Relaxed crystal structures

SmPdHg (P-62m), relaxed in r2SCAN+rVV10:
{"group": "P-62m", "cell": {"a": 7.699, "c": 3.811}, "sites": [["Sm", "3f", 0.3974, 0, 0], ["Pd", "1a", 0, 0, 0], ["Pd", "2d", "1/3", "2/3", 0.5], ["Hg", "3g", 0.7328, 0, 0.5]]}

CaHgSn (P63mc), relaxed in r2SCAN+rVV10:
{"group": "P6_3mc", "cell": {"a": 4.81, "c": 7.732}, "sites": [["Ca", "2a", 0, 0, 0], ["Hg", "2b", "1/3", "2/3", 0.1863], ["Sn", "2b", "1/3", "2/3", 0.7875]]}

SrHg2In2 (I4/mmm), relaxed in r2SCAN+rVV10:
{"group": "I4/mmm", "cell": {"a": 4.556, "c": 12.804}, "sites": [["Sr", "2a", 0, 0, 0], ["Hg", "4e", 0, 0, 0.3922], ["In", "4d", 0, 0.5, 0.25]]}

SrHgPb (P63mc), relaxed in r2SCAN+rVV10:
{"group": "P6_3mc", "cell": {"a": 5.019, "c": 8.177}, "sites": [["Sr", "2a", 0, 0, 0], ["Hg", "2b", "1/3", "2/3", 0.1939], ["Pb", "2b", "1/3", "2/3", 0.7872]]}

SrHg2Sn2 (C2/m), relaxed in r2SCAN+rVV10:
{"group": "C2/m", "cell": {"a": 12.686, "b": 4.927, "c": 10.019, "beta": 117.96}, "sites": [["Sr", "4i", 0.1738, 0, 0.2153], ["Hg", "4i", 0.1575, 0, 0.8583], ["Hg", "4i", 0.3913, 0, 0.5915], ["Sn", "4i", 0.1263, 0, 0.5576], ["Sn", "4i", 0.4375, 0, 0.0905]]}

BaHgSn (P63/mmc), relaxed in r2SCAN+rVV10:
{"group": "P6_3/mmc", "cell": {"a": 4.921, "c": 9.535}, "sites": [["Ba", "2a", 0, 0, 0], ["Hg", "2c", "1/3", "2/3", 0.25], ["Sn", "2d", "1/3", "2/3", 0.75]]}

CaHg2Cd (Fm-3m), relaxed in r2SCAN+rVV10:
{"group": "Fm-3m", "cell": {"a": 7.167}, "sites": [["Ca", "4a", 0, 0, 0], ["Hg", "8c", 0.25, 0.25, 0.25], ["Cd", "4b", 0.5, 0.5, 0.5]]}

BaHg2Tl2 (P42/mnm), relaxed in r2SCAN+rVV10:
{"group": "P4_2/mnm", "cell": {"a": 10.69, "c": 5.155}, "sites": [["Ba", "4f", 0.1495, 0.1495, 0], ["Hg", "4f", 0.4041, 0.4041, 0], ["Hg", "4g", 0.1839, 0.8161, 0], ["Tl", "8i", 0.1406, 0.5321, 0]]}

BaHgSn (P63/mmc), relaxed in PBEsol:
{"group": "P6_3/mmc", "cell": {"a": 4.913, "c": 9.351}, "sites": [["Ba", "2a", 0, 0, 0], ["Hg", "2c", "1/3", "2/3", 0.25], ["Sn", "2d", "1/3", "2/3", 0.75]]}
